Relaxed structures: I41md NbAs(001) on I-42m Cu2WS4(001)

5 cells of NbAs(001) on 2 of Cu2WS4(001), with [120] along [110]; the film is strained by −1.1% and −1.1% in the plane and +1.3% along its normal. The learned potential PET-MAD placed the film on the substrate, for up to three pairs of terminations. DFT then relaxed up to 6 Å on each side of the interface, with the rest of the substrate held and the rest of the film rigid, and the same atoms of each slab alone.

The interface (20 As, 16 Cu, 20 Nb, 32 S and 8 W atoms), relaxed in r2SCAN+rVV10:
96
Lattice="5.3975 5.3975 0 -5.3975 5.3975 0 0 0 43.2" pbc="T T F"
S 1.407 1.408 7.023
S -1.409 3.987 7.023
S 3.988 3.987 7.023
S 1.407 6.806 7.023
Cu 0 2.694 8.326
W 2.698 2.698 8.31
Cu -2.701 5.398 8.322
Cu 2.697 5.398 8.322
Cu 0 8.092 8.326
W 2.698 8.096 8.31
S 1.409 3.984 9.609
S -1.416 6.807 9.609
S 3.982 6.808 9.609
S 1.409 9.381 9.609
S 1.288 1.288 12.141
S -1.288 4.109 12.141
S 4.109 4.109 12.141
S 1.288 6.685 12.141
W 0 0 13.43
Cu 0 2.699 13.43
Cu -2.699 5.397 13.43
W 0 5.397 13.43
Cu 2.699 5.397 13.43
Cu 0 8.096 13.43
S -1.288 1.288 14.718
S -4.109 4.109 14.718
S 1.288 4.109 14.718
S -1.288 6.685 14.718
S 1.411 1.411 17.193
S -1.411 3.987 17.193
S 3.987 3.987 17.193
S 1.411 6.808 17.193
W -2.699 2.699 18.482
Cu 0 2.699 18.482
W 2.699 2.699 18.482
Cu -2.699 5.397 18.482
Cu 2.699 5.397 18.482
Cu 0 8.096 18.482
S -1.411 1.411 19.77
S -3.987 3.987 19.77
S 1.411 3.987 19.77
S -1.411 6.808 19.77
S 1.129 1.223 22.014
S -1.14 4.176 22.014
S 1.119 6.743 22.302
S -1.132 9.454 22.302
Cu -2.705 5.398 22.979
Cu -0.004 2.701 23.233
Cu 2.693 5.4 23.217
W -5.367 5.414 23.664
W -0.044 5.385 23.663
Cu -0.007 8.098 23.938
S -3.614 3.915 24.435
S -1.796 6.883 24.433
S 1.526 3.889 24.513
S 3.859 6.911 24.513
Nb 1.67 2.177 26.347
Nb -1.689 3.224 26.348
Nb 2.69 5.4 26.293
Nb -0.542 6.422 26.423
Nb 0.525 9.773 26.423
As -0.508 1.121 27.375
As 0.49 4.279 27.375
As -2.708 5.4 27.393
As 1.601 7.526 27.36
As -1.619 8.669 27.359
Nb 2.143 3.775 29.322
Nb 3.236 7.023 29.323
Nb -0.009 8.098 29.339
Nb -1.089 4.856 29.35
Nb -4.328 5.941 29.35
As -3.252 3.776 30.341
As 4.304 4.864 30.337
As 1.075 5.934 30.337
As -2.164 7.021 30.342
As -0.009 2.7 30.353
Nb -0.549 1.081 32.315
Nb 0.531 4.319 32.315
Nb -2.708 5.399 32.315
Nb 1.61 7.558 32.315
Nb -1.628 8.637 32.315
As 1.61 2.159 33.31
As -1.629 3.238 33.31
As 2.689 5.397 33.31
As -0.549 6.477 33.31
As 0.53 9.716 33.31
Nb -0.009 2.695 35.31
Nb -3.247 3.775 35.31
Nb 4.309 4.854 35.31
Nb 1.071 5.934 35.31
Nb -2.168 7.013 35.31
As 2.148 3.774 36.263
As -1.09 4.854 36.263
As -4.329 5.933 36.263
As 3.228 7.013 36.263
As -0.011 8.092 36.263

The strained slab of I41md NbAs(001) alone (20 As and 20 Nb atoms), relaxed in r2SCAN+rVV10:
40
Lattice="5.3975 5.3975 0 -5.3975 5.3975 0 0 0 23.04" pbc="T T F"
Nb 1.607 2.189 6.595
Nb -1.635 3.171 6.592
Nb -0.524 6.559 6.614
Nb 0.469 9.659 6.633
Nb 2.718 5.418 6.662
As -2.713 5.386 7.419
As -0.525 1.076 7.505
As 0.517 4.339 7.453
As 1.619 7.561 7.526
As -1.662 8.634 7.532
Nb -1.097 4.862 9.444
Nb 2.134 3.788 9.479
Nb -4.32 5.933 9.463
Nb 3.232 7.013 9.485
Nb -0.014 8.1 9.487
As -0.013 2.702 10.463
As -3.244 3.781 10.467
As 4.308 4.859 10.474
As 1.059 5.94 10.47
As -2.174 7.016 10.465
Nb -0.552 1.081 12.429
Nb 0.527 4.32 12.429
Nb -2.711 5.399 12.429
Nb 1.607 7.558 12.429
Nb -1.632 8.638 12.429
As 1.606 2.16 13.424
As -1.632 3.239 13.424
As 2.686 5.398 13.424
As -0.553 6.477 13.424
As 0.527 9.716 13.424
Nb -0.012 2.696 15.424
Nb -3.251 3.775 15.424
Nb 4.306 4.855 15.424
Nb 1.067 5.934 15.424
Nb -2.171 7.014 15.424
As 2.145 3.775 16.377
As -1.094 4.854 16.377
As -4.332 5.934 16.377
As 3.224 7.013 16.377
As -0.014 8.093 16.377
